Relaxed point defects in CsI2Br (Pnma)

Each is one defect in a periodic cell, named by the atoms that it adds and removes. Nearby atoms may have rearranged, and its site needn't be the most stable one. Unless it was free, the lattice is the bulk crystal's, which may come from another functional.

One interstitial H atom (Br12Cs12HI24, charge +1), loosely relaxed in r2SCAN+rVV10:
49
Lattice="0 0 9.6276 10.8028 0 0 0 19.633 0" pbc="T T T"
Cs 1.745 1.591 0.212
I 3.833 4.868 0.28
I 4.019 17.999 0.421
Cs 1.715 8.243 0.509
I 4.036 11.433 0.48
Cs 1.773 14.678 0.477
Br 9.1 1.633 1.237
Br 8.985 8.125 1.367
Br 9.043 14.676 1.367
I 6.033 4.759 2.16
I 6.226 11.423 2.284
I 6.196 18.008 2.251
I 0.818 4.819 2.54
I 0.796 11.443 2.591
I 0.915 18.086 2.604
H 4.734 2.991 2.816
Br 3.841 1.806 3.199
Br 3.644 8.138 3.503
Br 3.652 14.717 3.51
Cs 7.304 1.518 4.268
I 9.399 4.846 4.286
Cs 7.177 8.172 4.438
I 9.423 11.435 4.396
Cs 7.193 14.684 4.406
I 9.509 18.004 4.37
Cs 3.595 5.005 5.319
I 1.378 8.168 5.254
Cs 3.632 11.448 5.261
I 1.392 14.707 5.274
Cs 3.693 17.882 5.32
I 1.192 1.675 5.494
Br 7.134 4.78 6.043
Br 7.244 17.996 6.133
Br 7.172 11.421 6.166
I 9.77 1.62 7.114
I 10.019 8.16 7.079
I 10.02 14.696 7.08
I 4.723 1.608 7.228
I 4.526 8.182 7.411
I 4.591 14.675 7.402
Br 1.638 4.934 8.223
Br 1.776 11.436 8.316
Br 1.756 17.981 8.282
I 6.97 1.6 8.994
Cs 8.948 4.998 9.19
I 6.713 8.161 9.215
Cs 9.034 11.424 9.209
I 6.772 14.68 9.214
Cs 9.061 17.838 9.249

One interstitial H atom (Br12Cs12HI24, charge -1), loosely relaxed in r2SCAN+rVV10:
49
Lattice="0 0 9.6276 10.8028 0 0 0 19.633 0" pbc="T T T"
Cs 1.707 8.184 0.399
I 3.961 11.45 0.413
Cs 1.714 14.719 0.41
I 3.967 5.038 0.479
I 3.976 17.861 0.484
Cs 1.639 1.635 0.642
Br 8.986 8.231 1.282
Br 8.991 14.667 1.29
Br 8.554 1.635 1.618
I 6.157 11.451 2.209
I 6.172 5.103 2.269
I 6.184 17.797 2.271
I 0.7 5.019 2.537
I 0.744 11.451 2.512
I 0.699 17.885 2.544
Br 4.466 1.628 2.939
Br 3.573 8.209 3.471
Br 3.581 14.695 3.483
H 2.942 1.631 3.83
Cs 7.122 8.217 4.34
I 9.378 11.451 4.321
I 9.368 5.007 4.391
Cs 7.13 14.688 4.35
I 9.371 17.901 4.404
I 1.4 1.639 4.898
Cs 7.393 1.638 4.943
Cs 3.569 4.793 5.181
Cs 3.575 11.451 5.214
Cs 3.576 18.114 5.182
I 1.327 8.203 5.253
I 1.335 14.703 5.265
Br 7.117 11.45 6.081
Br 7.11 5.087 6.159
Br 7.113 17.823 6.168
I 9.951 8.197 7.055
I 9.958 14.708 7.066
I 4.54 8.189 7.323
I 4.546 14.713 7.327
I 4.274 1.637 7.391
I 9.903 1.64 7.587
Br 1.722 4.987 8.316
Br 1.71 11.452 8.257
Br 1.73 17.913 8.323
I 6.744 8.203 9.114
Cs 8.98 11.45 9.133
I 6.75 14.699 9.12
Cs 8.913 4.749 9.231
Cs 8.924 18.157 9.231
I 6.413 1.635 9.321

One interstitial H atom (Br12Cs12HI24, atomic moments summing to 0.7 μB), loosely relaxed in r2SCAN+rVV10:
49
Lattice="0 0 9.6276 10.8028 0 0 0 19.633 0" pbc="T T T"
Cs 1.571 1.637 0.213
I 3.978 4.947 0.445
I 3.974 17.957 0.446
Cs 1.709 8.187 0.469
I 3.965 11.449 0.471
Cs 1.702 14.716 0.467
Br 8.982 8.187 1.328
Br 8.976 14.715 1.327
Br 8.999 1.637 1.412
I 6.179 4.951 2.243
I 6.174 17.952 2.245
I 6.16 11.451 2.268
I 0.782 4.848 2.581
I 0.73 11.452 2.566
I 0.778 18.056 2.58
Br 3.944 1.638 2.903
Br 3.584 8.191 3.508
Br 3.578 14.714 3.506
H 2.825 1.638 3.994
Cs 7.192 1.635 4.366
I 9.397 4.896 4.376
Cs 7.129 8.189 4.383
I 9.359 11.451 4.373
Cs 7.122 14.714 4.381
I 9.393 18.009 4.375
Cs 3.6 4.944 5.256
I 1.322 8.185 5.275
Cs 3.563 11.452 5.255
I 1.316 14.718 5.274
Cs 3.594 17.958 5.256
I 1.503 1.636 5.614
Br 7.123 4.938 6.122
Br 7.104 11.45 6.138
Br 7.119 17.965 6.121
I 9.952 8.182 7.083
I 9.943 14.722 7.077
I 9.566 1.635 7.218
I 4.516 1.636 7.348
I 4.525 8.198 7.375
I 4.519 14.7 7.374
Br 1.716 4.972 8.294
Br 1.706 11.449 8.315
Br 1.711 17.934 8.295
I 6.701 1.634 9.17
Cs 8.981 4.914 9.21
I 6.726 8.191 9.165
Cs 8.974 11.452 9.188
I 6.718 14.709 9.164
Cs 8.974 17.99 9.212
